Relaxed structures: Fm-3m LaS(100) on Pm-3m LaZn(100)

4 cells of LaS(100) on 5 of LaZn(100), with [01-1] along [012]; the film is strained by +0.7% and +0.7% in the plane and −0.1% along its normal. The learned potential PET-MAD placed the film on the substrate, for up to three pairs of terminations. DFT then relaxed up to 6 Å on each side of the interface, with the rest of the substrate held and the rest of the film rigid, and the same atoms of each slab alone.

The interface (36 La, 16 S and 20 Zn atoms), relaxed in r2SCAN+rVV10:
72
Lattice="3.7364 7.4728 0 -7.4728 3.7364 0 0 0 38.4" pbc="T T F"
La -3.738 3.726 7.219
La -0.001 3.726 7.219
La -3.738 7.463 7.219
La -0.001 7.463 7.219
La -3.738 11.199 7.219
Zn -1.865 1.863 8.845
Zn -5.602 5.599 8.845
Zn -1.865 5.599 8.845
Zn 1.871 5.599 8.845
Zn -1.865 9.336 8.845
La -3.738 3.735 10.798
La -0.001 3.735 10.798
La -3.738 7.472 10.798
La -0.001 7.472 10.798
La 3.735 7.472 10.798
Zn -1.868 1.868 12.591
Zn -5.605 5.605 12.591
Zn -1.868 5.605 12.591
Zn 1.868 5.605 12.591
Zn -1.868 9.341 12.591
La 0 0 14.459
La -3.736 3.736 14.459
La 0 3.736 14.459
La -3.736 7.473 14.459
La 0 7.473 14.459
Zn -1.945 9.333 16.143
Zn 1.747 5.518 16.266
Zn -5.712 5.836 16.384
Zn -1.83 5.377 16.52
Zn -1.503 1.967 16.587
La -0.106 7.433 17.916
La -3.746 3.48 18.03
La -7.054 3.762 18.177
La -3.89 7.77 18.164
La 0.21 3.614 19.192
Zn -2.129 5.621 19.392
Zn -1.864 1.438 19.541
Zn 1.899 6.326 20.04
Zn -4.653 5.524 20.123
Zn -1.733 9.164 20.102
La -0.985 6.274 22.149
La -2.869 2.584 22.163
La -6.703 4.364 22.17
S -0.062 3.481 22.348
La -4.712 8.072 22.264
S -3.846 5.294 22.536
S 1.774 7.162 22.513
S -1.919 9.062 22.539
S -2.878 2.511 25.209
S -6.633 4.384 25.201
S -1.026 6.247 25.204
S -4.755 8.117 25.242
La -0.088 3.451 25.31
La -3.83 5.312 25.374
La 1.78 7.177 25.365
La -1.948 9.055 25.38
La -2.889 2.512 28.229
S -0.088 3.446 28.219
La -6.625 4.381 28.229
S -3.824 5.314 28.219
La -1.021 6.249 28.229
S 1.78 7.182 28.219
La -4.757 8.117 28.229
S -1.956 9.05 28.219
La -0.088 3.446 31.017
La -3.825 5.314 31.017
La 1.78 7.182 31.017
La -1.956 9.051 31.017
S -2.889 2.511 31.263
S -6.626 4.379 31.263
S -1.021 6.247 31.263
S -4.758 8.115 31.263

The strained slab of Fm-3m LaS(100) alone (16 La and 16 S atoms), relaxed in r2SCAN+rVV10:
32
Lattice="3.7364 7.4728 0 -7.4728 3.7364 0 0 0 22.4" pbc="T T F"
S -0.142 3.433 6.712
S -3.879 5.301 6.712
S 1.726 7.17 6.712
S -2.011 9.038 6.712
La -2.945 2.499 6.973
La -6.681 4.368 6.973
La -1.076 6.235 6.973
La -4.813 8.104 6.973
La -0.142 3.432 9.748
La -3.878 5.3 9.748
La 1.727 7.168 9.748
La -2.01 9.037 9.749
S -2.944 2.498 9.759
S -6.68 4.367 9.759
S -1.076 6.235 9.759
S -4.812 8.103 9.759
La -2.944 2.496 12.661
S -0.143 3.429 12.65
La -6.68 4.364 12.661
S -3.879 5.298 12.65
La -1.075 6.233 12.661
S 1.726 7.166 12.65
La -4.812 8.101 12.661
S -2.011 9.034 12.65
La -0.143 3.43 15.448
La -3.879 5.298 15.448
La 1.725 7.166 15.448
La -2.011 9.034 15.448
S -2.944 2.494 15.694
S -6.68 4.363 15.694
S -1.076 6.231 15.694
S -4.812 8.099 15.694

The interface (36 La, 16 S and 20 Zn atoms), relaxed in r2SCAN+rVV10:
72
Lattice="3.7364 7.4728 0 -7.4728 3.7364 0 0 0 38.4" pbc="T T F"
Zn -1.862 1.861 6.813
Zn -5.598 5.598 6.813
Zn -1.862 5.598 6.813
Zn 1.875 5.598 6.813
Zn -1.862 9.334 6.813
La -3.733 3.729 8.478
La 0.003 3.729 8.478
La -3.733 7.466 8.478
La 0.003 7.466 8.478
La -3.733 11.202 8.478
Zn -1.861 1.869 10.338
Zn -5.597 5.605 10.338
Zn -1.861 5.605 10.338
Zn 1.876 5.605 10.338
Zn -1.861 9.342 10.338
La 0 0 12.204
La -3.736 3.736 12.204
La 0 3.736 12.204
La -3.736 7.473 12.204
La 0 7.473 12.204
Zn -1.868 1.868 14.072
Zn -5.605 5.605 14.072
Zn -1.868 5.605 14.072
Zn 1.868 5.605 14.072
Zn -1.868 9.341 14.072
La 0.001 0.002 15.855
La -0.155 3.71 15.943
La -3.764 3.89 15.945
La 0.035 7.318 15.948
La -3.583 7.509 15.951
Zn -5.548 6.102 17.848
Zn -2.363 1.938 17.858
Zn 1.797 5.094 17.87
Zn -1.354 9.283 17.861
Zn -1.866 5.61 18.123
La -3.741 11.195 18.922
La -0.46 3.273 19.843
La -4.213 4.219 19.843
La 0.478 7.016 19.845
La -3.258 7.964 19.845
La 0.005 0.02 22.706
La -3.732 1.89 22.736
S -0.906 2.83 22.72
La 1.873 3.76 22.736
S -4.659 4.669 22.72
La -1.864 5.625 22.731
S 0.931 6.583 22.722
S -2.82 8.42 22.722
S 0.006 0.022 25.613
S -3.73 1.891 25.615
La -0.926 2.821 25.647
S 1.874 3.759 25.615
La -4.668 4.69 25.647
S -1.863 5.627 25.626
La 0.943 6.564 25.648
La -2.8 8.433 25.648
S -0.929 2.824 28.546
S -4.666 4.692 28.546
S 0.939 6.56 28.546
S -2.798 8.429 28.546
La 0.006 0.023 28.557
La -3.73 1.891 28.557
La 1.874 3.759 28.557
La -1.862 5.627 28.557
La -0.929 2.825 31.344
La -4.666 4.693 31.344
La 0.939 6.561 31.344
La -2.798 8.429 31.344
S 0.006 0.021 31.59
S -3.731 1.889 31.59
S 1.874 3.757 31.59
S -1.862 5.626 31.59
